Relaxed structures from a DFT study of the C11b MoSi2(110) / 7.1 C atoms per nm² / C11b MoSi2(110) junction

They can include metastable forms and reference structures, such as a clean host or a free molecule. Learned potentials proposed many of the starting structures, and made any amorphous part.

The stack (C5Mo39Si78), relaxed in r2SCAN under constraints:
122
Lattice="9.0347 0 0 4.4961 7.8366 0 0 0 36" pbc="T T F"
Si 1.114 0.645 6.5
Si 5.632 0.645 6.5
Mo 3.383 1.959 6.5
Mo 7.9 1.959 6.5
Si 5.651 3.273 6.5
Si 10.168 3.273 6.5
Si 3.362 4.564 6.5
Si 7.88 4.564 6.5
Mo 5.631 5.877 6.5
Mo 10.148 5.877 6.5
Si 7.899 7.191 6.5
Si 12.417 7.191 6.5
Mo 0 0 8.764
Mo 4.517 0 8.764
Si 2.268 1.314 8.764
Si 6.786 1.314 8.764
Si 4.497 2.604 8.764
Si 9.014 2.604 8.764
Mo 2.248 3.918 8.764
Mo 6.765 3.918 8.764
Si 4.516 5.232 8.764
Si 9.034 5.232 8.764
Si 6.745 6.523 8.764
Si 11.262 6.523 8.764
Si 1.122 0.639 11.006
Si 5.626 0.658 11.03
Mo 3.383 1.956 11.029
Mo 7.91 1.954 11.009
Si 5.655 3.266 11.014
Si 10.167 3.282 11.022
Si 3.36 4.568 11.041
Si 7.885 4.554 11.04
Mo 5.628 5.869 11.041
Mo 10.144 5.895 11.043
Si 7.892 7.194 11.021
Si 12.418 7.182 11.024
Si 6.918 1.251 13.243
Si 9.046 2.601 13.228
Mo 4.51 0.019 13.31
Si 2.215 1.319 13.27
Si 4.453 2.674 13.265
Mo 6.777 3.903 13.265
Mo 11.256 3.912 13.316
Si 9.021 5.235 13.3
Si 6.753 6.491 13.282
Si 11.279 6.548 13.325
Mo 4.523 7.819 13.27
Si 4.524 5.201 13.361
C 5.217 1.511 14.834
C 6.489 2.201 14.824
Si 7.835 4.666 15.488
Mo 10.147 5.982 15.549
C 4.931 0.349 15.599
Si 1.057 0.577 15.565
Mo 3.223 1.916 15.571
Si 10.143 3.387 15.597
Si 3.44 4.515 15.601
Mo 5.64 5.899 15.55
Si 7.784 7.149 15.615
Si 12.482 7.165 15.581
C 7.17 2.168 16.062
C 8.319 2.975 16.239
Si 6.791 1.267 17.685
Mo 4.542 0.034 17.777
Si 2.242 1.329 17.838
Si 4.526 2.653 17.751
Mo 6.836 3.978 17.838
Mo 11.295 3.952 17.843
Si 4.568 5.198 17.785
Si 6.764 6.531 17.839
Si 11.309 6.553 17.825
Si 9.121 2.608 17.927
Si 9.069 5.293 17.856
Mo 4.54 7.793 17.863
Si 5.678 3.289 20.044
Si 1.138 0.662 20.091
Si 5.647 0.681 20.062
Mo 3.409 1.981 20.071
Mo 7.919 1.971 20.061
Si 10.195 3.315 20.117
Si 3.395 4.591 20.079
Si 7.9 4.582 20.063
Mo 5.651 5.898 20.09
Mo 10.168 5.915 20.094
Si 7.917 7.214 20.086
Si 12.431 7.209 20.084
Mo 0.02 0.026 22.35
Mo 4.539 0.027 22.344
Si 2.291 1.338 22.342
Si 6.805 1.338 22.34
Si 4.524 2.631 22.334
Si 9.029 2.625 22.338
Mo 2.271 3.943 22.346
Mo 6.788 3.939 22.343
Si 4.539 5.253 22.34
Si 9.05 5.257 22.344
Si 6.767 6.545 22.341
Si 11.287 6.552 22.346
Si 1.135 0.67 24.605
Si 5.653 0.67 24.605
Mo 3.404 1.984 24.605
Mo 7.921 1.984 24.605
Si 5.672 3.297 24.605
Si 10.19 3.297 24.605
Si 3.384 4.588 24.605
Si 7.901 4.588 24.605
Mo 5.652 5.902 24.605
Mo 10.169 5.902 24.605
Si 7.92 7.216 24.605
Si 12.438 7.216 24.605
Mo 0.021 0.025 26.869
Mo 4.539 0.025 26.869
Si 2.29 1.338 26.869
Si 6.807 1.338 26.869
Si 4.518 2.629 26.869
Si 9.036 2.629 26.869
Mo 2.269 3.943 26.869
Mo 6.787 3.943 26.869
Si 4.538 5.257 26.869
Si 9.055 5.257 26.869
Si 6.766 6.547 26.869
Si 11.284 6.547 26.869

The stack (C5Mo39Si78), relaxed in r2SCAN under constraints:
122
Lattice="9.0347 0 0 4.4961 7.8366 0 0 0 36" pbc="T T F"
Si 1.114 0.645 6.5
Si 5.632 0.645 6.5
Mo 3.383 1.959 6.5
Mo 7.9 1.959 6.5
Si 5.651 3.273 6.5
Si 10.168 3.273 6.5
Si 3.362 4.564 6.5
Si 7.88 4.564 6.5
Mo 5.631 5.877 6.5
Mo 10.148 5.877 6.5
Si 7.899 7.191 6.5
Si 12.417 7.191 6.5
Mo 0 0 8.764
Mo 4.517 0 8.764
Si 2.268 1.314 8.764
Si 6.786 1.314 8.764
Si 4.497 2.604 8.764
Si 9.014 2.604 8.764
Mo 2.248 3.918 8.764
Mo 6.765 3.918 8.764
Si 4.516 5.232 8.764
Si 9.034 5.232 8.764
Si 6.745 6.523 8.764
Si 11.262 6.523 8.764
Si 1.124 0.642 11.033
Si 5.616 0.637 11.018
Mo 7.905 1.947 11.001
Mo 3.378 1.957 11.029
Si 5.646 3.277 10.996
Si 3.352 4.579 11.031
Si 7.888 4.567 11.029
Mo 5.627 5.886 11.029
Mo 10.144 5.882 11.037
Si 12.422 7.17 11.02
Si 10.152 3.27 11.053
Si 7.894 7.195 11.06
Si 6.971 1.153 13.116
Si 4.397 2.777 13.155
Mo 6.754 3.937 13.195
Mo 4.529 0.048 13.343
Si 2.242 1.308 13.328
Mo 11.269 3.917 13.302
Si 4.511 5.231 13.349
Si 8.993 5.246 13.303
Si 6.768 6.498 13.327
Mo 4.516 7.807 13.301
Si 9.011 2.596 13.373
Si 11.264 6.494 13.358
C 5.766 2.033 14.139
C 5.64 1.65 15.531
Si 7.735 4.515 15.477
Si 1.019 0.612 15.612
Si 10.13 3.215 15.569
Si 3.356 4.476 15.623
Mo 5.588 5.884 15.577
Mo 10.075 5.887 15.592
Si 12.427 7.117 15.622
C 5.021 0.331 15.692
Mo 3.346 1.836 15.68
Si 7.791 7.125 15.666
C 7.792 2.9 16.368
C 6.654 2.086 16.497
Si 8.971 2.498 17.84
Si 4.457 5.13 17.818
Si 2.187 1.231 17.867
Si 4.404 2.558 17.929
Mo 11.169 3.847 17.872
Si 8.953 5.194 17.912
Si 6.68 6.437 17.873
Si 11.215 6.426 17.87
Mo 4.46 7.715 17.906
Mo 8.943 7.747 17.891
Si 6.713 1.056 18.017
Mo 6.658 3.911 17.969
Mo 7.821 1.87 20.143
Si 3.285 4.486 20.139
Si 7.796 4.479 20.149
Si 1.038 0.572 20.153
Si 5.525 0.571 20.182
Mo 3.291 1.88 20.169
Si 5.568 3.192 20.153
Si 10.076 3.206 20.151
Mo 5.54 5.809 20.167
Mo 10.066 5.802 20.165
Si 7.802 7.108 20.16
Si 12.339 7.099 20.153
Si 2.177 1.234 22.421
Si 6.703 1.234 22.419
Si 4.413 2.529 22.42
Si 8.932 2.526 22.424
Mo 6.684 3.834 22.426
Mo 11.197 3.84 22.422
Si 4.431 5.151 22.411
Si 8.946 5.152 22.416
Si 6.659 6.442 22.416
Si 11.181 6.445 22.421
Mo 8.925 7.757 22.429
Mo 13.443 7.761 22.425
Si 1.028 0.567 24.683
Si 5.545 0.567 24.683
Mo 3.297 1.88 24.683
Mo 7.814 1.88 24.683
Si 5.565 3.194 24.683
Si 10.082 3.194 24.683
Si 3.276 4.485 24.683
Si 7.793 4.485 24.683
Mo 5.545 5.799 24.683
Mo 10.062 5.799 24.683
Si 7.813 7.113 24.683
Si 12.33 7.113 24.683
Si 2.182 1.235 26.947
Si 6.7 1.235 26.947
Si 4.411 2.526 26.947
Si 8.928 2.526 26.947
Mo 6.679 3.84 26.947
Mo 11.197 3.84 26.947
Si 4.43 5.153 26.947
Si 8.948 5.153 26.947
Si 6.659 6.444 26.947
Si 11.176 6.444 26.947
Mo 8.927 7.758 26.947
Mo 13.445 7.758 26.947

The stack (C5Mo39Si78), relaxed in r2SCAN under constraints:
122
Lattice="9.0347 0 0 4.4961 7.8366 0 0 0 36" pbc="T T F"
Si 1.114 0.645 6.5
Si 5.632 0.645 6.5
Mo 3.383 1.959 6.5
Mo 7.9 1.959 6.5
Si 5.651 3.273 6.5
Si 10.168 3.273 6.5
Si 3.362 4.564 6.5
Si 7.88 4.564 6.5
Mo 5.631 5.877 6.5
Mo 10.148 5.877 6.5
Si 7.899 7.191 6.5
Si 12.417 7.191 6.5
Mo 0 0 8.764
Mo 4.517 0 8.764
Si 2.268 1.314 8.764
Si 6.786 1.314 8.764
Si 4.497 2.604 8.764
Si 9.014 2.604 8.764
Mo 2.248 3.918 8.764
Mo 6.765 3.918 8.764
Si 4.516 5.232 8.764
Si 9.034 5.232 8.764
Si 6.745 6.523 8.764
Si 11.262 6.523 8.764
Si 1.121 0.647 11.013
Si 5.624 0.639 11.01
Mo 3.387 1.961 11.01
Si 5.645 3.27 11.046
Si 10.189 3.278 10.969
Si 3.365 4.564 11.004
Si 7.862 4.564 11.034
Mo 5.629 5.882 11.031
Mo 10.148 5.87 11.029
Si 12.406 7.193 11.049
Mo 7.889 1.958 11.061
Si 7.902 7.184 11.05
Si 9.118 2.666 13.125
Mo 2.261 3.922 13.227
Si 4.463 5.296 13.217
Mo 8.99 7.798 13.241
Mo 0.021 0.002 13.318
Si 2.316 1.268 13.272
Si 6.702 1.261 13.337
Si 4.496 2.572 13.302
Si 9.021 5.202 13.304
Si 6.751 6.491 13.322
Mo 6.701 3.873 13.403
Si 11.223 6.567 13.37
C 8.873 1.89 14.839
C 7.417 2.071 14.933
C 5.117 3.541 15.108
Mo 3.356 1.958 15.539
Si 10.221 3.203 15.531
Si 3.363 4.505 15.511
Mo 5.602 5.753 15.54
Si 1.073 0.584 15.63
Si 7.852 4.628 15.614
Mo 10.121 5.701 15.575
Si 12.433 6.989 15.611
Si 8.035 7.208 15.555
C 6.684 1.992 16.163
C 5.462 2.679 16.161
Si 6.854 1.053 17.766
Si 2.279 1.185 17.829
Mo 2.257 3.793 17.821
Mo 6.767 3.798 17.797
Si 4.503 5.129 17.842
Si 9.033 5.11 17.846
Si 6.77 6.392 17.801
Si 11.225 6.423 17.812
Mo 4.525 7.69 17.846
Si 4.484 2.476 17.882
Si 9.03 2.487 17.909
Mo 8.982 7.7 17.905
Si 1.127 0.523 20.112
Si 5.633 0.524 20.107
Mo 3.382 1.847 20.115
Mo 7.904 1.83 20.093
Si 5.659 3.14 20.093
Si 10.173 3.152 20.106
Si 3.362 4.442 20.106
Si 7.881 4.433 20.09
Mo 10.16 5.747 20.105
Mo 5.635 5.75 20.086
Si 7.904 7.065 20.075
Si 12.414 7.062 20.102
Si 2.273 1.188 22.37
Si 6.79 1.188 22.372
Si 4.503 2.482 22.363
Si 9.016 2.479 22.359
Mo 2.251 3.795 22.368
Mo 6.77 3.795 22.362
Si 4.522 5.108 22.36
Si 9.036 5.108 22.361
Si 6.752 6.399 22.359
Si 11.267 6.399 22.363
Mo 4.5 7.711 22.363
Mo 9.017 7.711 22.365
Si 1.118 0.521 24.626
Si 5.635 0.521 24.626
Mo 3.386 1.835 24.626
Mo 7.904 1.835 24.626
Si 5.655 3.149 24.626
Si 10.172 3.149 24.626
Si 3.366 4.439 24.626
Si 7.883 4.439 24.626
Mo 5.634 5.753 24.626
Mo 10.152 5.753 24.626
Si 7.903 7.067 24.626
Si 12.42 7.067 24.626
Si 2.272 1.189 26.889
Si 6.789 1.189 26.889
Si 4.501 2.48 26.889
Si 9.018 2.48 26.889
Mo 2.252 3.794 26.889
Mo 6.769 3.794 26.889
Si 4.52 5.108 26.889
Si 9.037 5.108 26.889
Si 6.749 6.398 26.889
Si 11.266 6.398 26.889
Mo 4.5 7.712 26.889
Mo 9.017 7.712 26.889

The stack (C5Mo39Si78), relaxed in r2SCAN under constraints:
122
Lattice="9.0347 0 0 4.4961 7.8366 0 0 0 36" pbc="T T F"
Si 1.114 0.645 6.5
Si 5.632 0.645 6.5
Mo 3.383 1.959 6.5
Mo 7.9 1.959 6.5
Si 5.651 3.273 6.5
Si 10.168 3.273 6.5
Si 3.362 4.564 6.5
Si 7.88 4.564 6.5
Mo 5.631 5.877 6.5
Mo 10.148 5.877 6.5
Si 7.899 7.191 6.5
Si 12.417 7.191 6.5
Mo 0 0 8.764
Mo 4.517 0 8.764
Si 2.268 1.314 8.764
Si 6.786 1.314 8.764
Si 4.497 2.604 8.764
Si 9.014 2.604 8.764
Mo 2.248 3.918 8.764
Mo 6.765 3.918 8.764
Si 4.516 5.232 8.764
Si 9.034 5.232 8.764
Si 6.745 6.523 8.764
Si 11.262 6.523 8.764
Si 1.118 0.642 11.016
Si 5.642 0.653 11.028
Mo 3.381 1.953 11.029
Mo 7.909 1.96 11.034
Si 5.651 3.275 11.011
Si 7.864 4.561 10.992
Mo 5.629 5.88 11.023
Mo 10.144 5.865 11.047
Si 7.889 7.207 11.006
Si 12.415 7.182 11.009
Si 10.166 3.259 11.065
Si 3.361 4.555 11.052
Si 8.931 5.389 13.133
Si 4.531 2.606 13.228
Mo 4.489 7.802 13.243
Mo 4.528 0.015 13.336
Si 2.272 1.331 13.299
Si 6.814 1.327 13.276
Si 9.053 2.46 13.322
Mo 6.728 3.944 13.27
Si 4.505 5.189 13.288
Si 11.27 6.51 13.311
Si 6.71 6.551 13.301
Mo 2.329 3.914 13.364
C 8.84 3.986 14.359
C 3.835 4.316 15.16
Si 1.119 0.729 15.482
Mo 5.572 5.908 15.54
Si 12.323 7.036 15.545
Si 5.589 0.567 15.616
Mo 3.422 2.028 15.551
Si 5.618 3.32 15.553
Mo 10.093 5.797 15.58
Si 7.845 7.135 15.594
C 2.563 4.158 15.675
Si 7.756 4.539 15.75
C 7.513 0.942 16.27
C 8.761 1.646 16.293
Si 8.955 2.719 17.783
Si 6.635 6.558 17.827
Mo 8.931 7.827 17.841
Si 2.207 1.314 17.854
Si 6.607 1.346 17.933
Si 4.416 2.627 17.867
Mo 11.203 3.895 17.888
Mo 6.644 3.958 17.861
Si 4.407 5.234 17.857
Si 8.948 5.22 17.858
Si 11.177 6.447 17.853
Mo 13.403 7.795 17.861
Si 5.535 0.625 20.142
Si 1.006 0.654 20.093
Mo 3.293 1.943 20.115
Mo 7.803 1.963 20.093
Si 5.547 3.272 20.128
Si 10.073 3.256 20.115
Si 3.259 4.555 20.093
Si 7.788 4.563 20.115
Mo 5.534 5.876 20.099
Mo 10.044 5.872 20.12
Si 7.8 7.184 20.115
Si 12.312 7.189 20.105
Si 2.169 1.307 22.373
Si 6.693 1.312 22.375
Si 4.401 2.602 22.381
Si 8.919 2.601 22.379
Mo 6.67 3.915 22.374
Mo 11.188 3.913 22.374
Si 4.419 5.23 22.368
Si 8.936 5.225 22.378
Si 6.646 6.52 22.374
Si 11.17 6.517 22.378
Mo 8.917 7.831 22.377
Mo 13.433 7.835 22.371
Si 1.019 0.642 24.636
Si 5.536 0.642 24.636
Mo 3.287 1.956 24.636
Mo 7.805 1.956 24.636
Si 5.556 3.27 24.636
Si 10.073 3.27 24.636
Si 3.267 4.56 24.636
Si 7.784 4.56 24.636
Mo 5.535 5.874 24.636
Mo 10.053 5.874 24.636
Si 7.804 7.188 24.636
Si 12.321 7.188 24.636
Si 2.173 1.31 26.9
Si 6.69 1.31 26.9
Si 4.402 2.601 26.9
Si 8.919 2.601 26.9
Mo 6.67 3.915 26.9
Mo 11.187 3.915 26.9
Si 4.421 5.229 26.9
Si 8.938 5.229 26.9
Si 6.65 6.519 26.9
Si 11.167 6.519 26.9
Mo 8.918 7.833 26.9
Mo 13.435 7.833 26.9

The stack (C5Mo39Si78), relaxed in r2SCAN under constraints:
122
Lattice="9.0347 0 0 4.4961 7.8366 0 0 0 36" pbc="T T F"
Si 1.114 0.645 6.5
Si 5.632 0.645 6.5
Mo 3.383 1.959 6.5
Mo 7.9 1.959 6.5
Si 5.651 3.273 6.5
Si 10.168 3.273 6.5
Si 3.362 4.564 6.5
Si 7.88 4.564 6.5
Mo 5.631 5.877 6.5
Mo 10.148 5.877 6.5
Si 7.899 7.191 6.5
Si 12.417 7.191 6.5
Mo 0 0 8.764
Mo 4.517 0 8.764
Si 2.268 1.314 8.764
Si 6.786 1.314 8.764
Si 4.497 2.604 8.764
Si 9.014 2.604 8.764
Mo 2.248 3.918 8.764
Mo 6.765 3.918 8.764
Si 4.516 5.232 8.764
Si 9.034 5.232 8.764
Si 6.745 6.523 8.764
Si 11.262 6.523 8.764
Si 5.626 0.635 11.003
Si 1.111 0.65 11.034
Mo 3.377 1.957 11.038
Mo 7.9 1.952 11.037
Si 5.643 3.273 11.022
Si 10.175 3.272 11.018
Si 3.362 4.557 11.008
Si 7.879 4.567 10.996
Mo 5.63 5.891 11.048
Mo 10.153 5.868 11.043
Si 7.898 7.191 11.015
Si 12.417 7.196 11.011
Si 6.761 1.333 13.247
Si 9.043 2.673 13.223
Si 4.485 5.267 13.228
Si 2.287 1.298 13.324
Si 4.54 2.601 13.275
Mo 6.704 3.938 13.261
Si 8.982 5.246 13.292
Si 6.762 6.533 13.302
Si 11.268 6.501 13.274
Mo 9.037 7.822 13.279
Mo 9.034 0.035 13.376
Mo 2.264 3.886 13.357
C 7.507 1.09 15.014
C 9.669 3.539 15.048
C 5.318 3.414 15.114
Si 5.698 0.487 15.506
Mo 5.712 5.776 15.532
Si 1.375 0.485 15.609
Mo 3.533 1.94 15.551
C 6.578 3.777 15.566
Si 3.564 4.541 15.579
Mo 10.282 5.721 15.559
Si 8.038 6.983 15.567
Si 8.073 2.725 15.729
C 10.908 3.415 15.678
Si 12.522 7.159 15.65
Si 2.447 1.215 17.841
Si 4.68 2.533 17.848
Mo 2.422 3.825 17.771
Si 4.678 5.137 17.847
Si 9.168 5.143 17.811
Si 6.938 6.427 17.809
Si 11.428 6.444 17.836
Mo 4.689 7.729 17.844
Mo 9.217 7.775 17.788
Si 6.947 1.234 17.929
Si 9.192 2.496 17.881
Mo 6.926 3.84 17.893
Si 1.299 0.568 20.111
Si 5.806 0.567 20.108
Mo 3.559 1.884 20.085
Mo 8.085 1.874 20.097
Si 5.828 3.191 20.101
Si 10.35 3.201 20.104
Si 3.545 4.484 20.112
Si 8.061 4.487 20.095
Mo 5.804 5.805 20.078
Mo 10.323 5.792 20.079
Si 8.076 7.108 20.092
Si 12.586 7.106 20.111
Mo 9.188 7.755 22.348
Si 2.444 1.233 22.369
Si 6.96 1.233 22.374
Si 4.673 2.525 22.37
Si 9.192 2.525 22.376
Mo 2.423 3.838 22.353
Mo 6.941 3.837 22.354
Si 4.694 5.152 22.368
Si 9.208 5.151 22.365
Si 6.921 6.441 22.364
Si 11.437 6.441 22.369
Mo 4.671 7.756 22.353
Si 1.29 0.565 24.624
Si 5.807 0.565 24.624
Mo 3.559 1.878 24.624
Mo 8.076 1.878 24.624
Si 5.827 3.192 24.624
Si 10.344 3.192 24.624
Si 3.538 4.483 24.624
Si 8.055 4.483 24.624
Mo 5.807 5.797 24.624
Mo 10.324 5.797 24.624
Si 8.075 7.111 24.624
Si 12.592 7.111 24.624
Si 2.444 1.233 26.888
Si 6.962 1.233 26.888
Si 4.673 2.524 26.888
Si 9.19 2.524 26.888
Mo 2.424 3.838 26.888
Mo 6.941 3.838 26.888
Si 4.692 5.151 26.888
Si 9.21 5.151 26.888
Si 6.921 6.442 26.888
Si 11.438 6.442 26.888
Mo 4.672 7.756 26.888
Mo 9.189 7.756 26.888

The stack (C5Mo39Si78), relaxed in r2SCAN under constraints:
122
Lattice="9.0347 0 0 4.4961 7.8366 0 0 0 36" pbc="T T F"
Si 1.114 0.645 6.5
Si 5.632 0.645 6.5
Mo 3.383 1.959 6.5
Mo 7.9 1.959 6.5
Si 5.651 3.273 6.5
Si 10.168 3.273 6.5
Si 3.362 4.564 6.5
Si 7.88 4.564 6.5
Mo 5.631 5.877 6.5
Mo 10.148 5.877 6.5
Si 7.899 7.191 6.5
Si 12.417 7.191 6.5
Mo 0 0 8.764
Mo 4.517 0 8.764
Si 2.268 1.314 8.764
Si 6.786 1.314 8.764
Si 4.497 2.604 8.764
Si 9.014 2.604 8.764
Mo 2.248 3.918 8.764
Mo 6.765 3.918 8.764
Si 4.516 5.232 8.764
Si 9.034 5.232 8.764
Si 6.745 6.523 8.764
Si 11.262 6.523 8.764
Si 1.127 0.65 11.017
Mo 3.384 1.968 11.014
Mo 7.903 1.967 10.991
Si 5.653 3.265 11.028
Si 10.164 3.266 11.037
Si 3.361 4.559 11.029
Si 7.884 4.572 11.015
Mo 5.634 5.874 11.022
Mo 10.154 5.872 11.016
Si 12.406 7.197 11.022
Si 5.646 0.654 11.078
Si 7.894 7.188 11.058
Si 8.963 2.593 13.24
Mo 4.519 7.82 13.212
Si 2.252 1.298 13.299
Si 4.542 2.591 13.269
Mo 6.753 3.949 13.258
Mo 11.256 3.892 13.325
Si 4.496 5.241 13.28
Si 9.013 5.216 13.274
Si 11.264 6.558 13.27
Mo 8.994 7.827 13.252
Si 6.773 6.566 13.376
Si 6.826 1.334 13.493
Si 1.139 0.651 15.493
C 6.784 1.147 15.491
Si 5.696 3.4 15.494
Si 7.783 5.017 15.467
Mo 10.13 5.831 15.548
Si 12.3 7.296 15.456
C 9.036 7.815 15.5
Mo 3.475 1.949 15.558
Si 10.231 3.342 15.609
Si 3.392 4.618 15.556
Mo 5.537 5.934 15.554
C 5.417 0.959 15.891
C 8.943 2.031 16.282
C 7.475 2.132 16.305
Si 6.822 6.592 17.665
Mo 4.609 0.077 17.78
Si 2.381 1.346 17.826
Si 4.55 2.718 17.834
Mo 6.815 3.915 17.777
Si 4.573 5.346 17.815
Si 9.064 5.283 17.785
Si 11.343 6.597 17.765
Mo 0.089 0.116 17.861
Mo 2.35 4.003 17.879
Si 6.817 1.324 18.002
Si 9.209 2.784 18.009
Si 1.213 0.722 20.088
Si 5.695 0.712 20.133
Mo 3.478 2.029 20.105
Mo 7.989 2.048 20.105
Si 5.734 3.352 20.089
Si 3.462 4.653 20.093
Si 7.953 4.651 20.073
Mo 5.721 5.953 20.069
Mo 10.219 5.964 20.076
Si 7.968 7.262 20.079
Si 12.499 7.267 20.073
Si 10.284 3.363 20.154
Si 9.116 5.313 22.349
Mo 0.086 0.079 22.35
Mo 4.599 0.074 22.36
Si 2.354 1.388 22.361
Si 6.871 1.389 22.37
Si 4.587 2.686 22.363
Si 9.103 2.685 22.378
Mo 2.34 4.002 22.361
Mo 6.853 3.996 22.353
Si 4.607 5.315 22.351
Si 6.83 6.599 22.352
Si 11.349 6.603 22.352
Si 1.201 0.724 24.62
Si 5.718 0.724 24.62
Mo 3.469 2.038 24.62
Mo 7.987 2.038 24.62
Si 5.738 3.352 24.62
Si 10.255 3.352 24.62
Si 3.449 4.642 24.62
Si 7.966 4.642 24.62
Mo 5.717 5.956 24.62
Mo 10.235 5.956 24.62
Si 7.986 7.27 24.62
Si 12.503 7.27 24.62
Mo 0.086 0.079 26.884
Mo 4.604 0.079 26.884
Si 2.355 1.393 26.884
Si 6.872 1.393 26.884
Si 4.583 2.683 26.884
Si 9.101 2.683 26.884
Mo 2.334 3.997 26.884
Mo 6.852 3.997 26.884
Si 4.603 5.311 26.884
Si 9.12 5.311 26.884
Si 6.831 6.602 26.884
Si 11.349 6.602 26.884

The stack (C5Mo39Si78), relaxed in r2SCAN under constraints:
122
Lattice="9.0347 0 0 4.4961 7.8366 0 0 0 36" pbc="T T F"
Si 1.114 0.645 6.5
Si 5.632 0.645 6.5
Mo 3.383 1.959 6.5
Mo 7.9 1.959 6.5
Si 5.651 3.273 6.5
Si 10.168 3.273 6.5
Si 3.362 4.564 6.5
Si 7.88 4.564 6.5
Mo 5.631 5.877 6.5
Mo 10.148 5.877 6.5
Si 7.899 7.191 6.5
Si 12.417 7.191 6.5
Mo 0 0 8.764
Mo 4.517 0 8.764
Si 2.268 1.314 8.764
Si 6.786 1.314 8.764
Si 4.497 2.604 8.764
Si 9.014 2.604 8.764
Mo 2.248 3.918 8.764
Mo 6.765 3.918 8.764
Si 4.516 5.232 8.764
Si 9.034 5.232 8.764
Si 6.745 6.523 8.764
Si 11.262 6.523 8.764
Si 5.62 0.644 11.02
Si 1.127 0.651 11.006
Mo 3.389 1.958 11.03
Mo 7.904 1.962 11.01
Si 5.655 3.271 11.046
Si 10.167 3.285 11.019
Si 3.361 4.563 11.027
Si 7.886 4.57 11.039
Mo 5.636 5.872 11.047
Mo 10.139 5.883 11.038
Si 7.896 7.185 11.035
Si 12.41 7.185 11.011
Si 6.788 1.309 13.173
Si 9.022 2.583 13.227
Mo 4.524 7.826 13.233
Mo 4.529 0.018 13.34
Si 2.26 1.324 13.284
Si 4.498 2.612 13.291
Mo 6.751 3.896 13.306
Mo 11.253 3.921 13.287
Si 4.488 5.215 13.295
Si 6.763 6.517 13.298
Si 11.27 6.55 13.276
Si 8.99 5.214 13.385
Si 12.381 7.251 15.444
C 4.994 0.335 15.488
Si 1.245 0.564 15.494
Si 7.927 2.832 15.503
Si 3.335 4.61 15.536
Si 7.895 6.891 15.517
Mo 3.3 2.002 15.573
Si 10.18 3.417 15.553
C 6.262 3.771 15.58
Mo 5.549 5.883 15.559
Mo 10.182 5.97 15.553
C 7.413 1.122 16.101
C 5.889 1.263 16.136
C 5.427 2.719 16.128
Mo 4.522 0.12 17.744
Si 8.942 5.31 17.714
Mo 8.964 0.11 17.795
Si 2.191 1.388 17.798
Si 4.387 2.751 17.841
Mo 6.661 3.983 17.803
Mo 11.219 3.983 17.838
Si 4.429 5.323 17.806
Si 11.227 6.55 17.827
Si 6.691 6.597 17.795
Si 8.993 2.747 17.917
Si 6.749 1.347 17.99
Mo 5.574 5.959 20.049
Si 1.057 0.73 20.076
Si 5.556 0.721 20.123
Mo 3.323 2.025 20.084
Mo 7.849 2.042 20.098
Si 5.586 3.351 20.077
Si 10.113 3.362 20.105
Si 3.306 4.645 20.091
Si 7.83 4.654 20.078
Mo 10.079 5.968 20.065
Si 7.836 7.271 20.076
Si 12.355 7.265 20.098
Mo 4.457 0.078 22.341
Mo 8.977 0.078 22.337
Mo 6.706 4.002 22.334
Mo 11.225 4.001 22.338
Si 6.685 6.604 22.347
Si 2.209 1.392 22.351
Si 6.727 1.396 22.368
Si 4.438 2.687 22.354
Si 8.958 2.687 22.365
Si 4.461 5.313 22.352
Si 8.972 5.314 22.352
Si 11.202 6.601 22.35
Si 1.056 0.726 24.61
Si 5.573 0.726 24.61
Mo 3.324 2.04 24.61
Mo 7.842 2.04 24.61
Si 5.593 3.354 24.61
Si 10.11 3.354 24.61
Si 3.304 4.645 24.61
Si 7.821 4.645 24.61
Mo 5.572 5.958 24.61
Mo 10.09 5.958 24.61
Si 7.841 7.272 24.61
Si 12.358 7.272 24.61
Mo 4.459 0.081 26.874
Mo 8.976 0.081 26.874
Si 2.21 1.395 26.874
Si 6.727 1.395 26.874
Si 4.439 2.685 26.874
Si 8.956 2.685 26.874
Mo 6.707 3.999 26.874
Mo 11.224 3.999 26.874
Si 4.458 5.313 26.874
Si 8.975 5.313 26.874
Si 6.687 6.604 26.874
Si 11.204 6.604 26.874
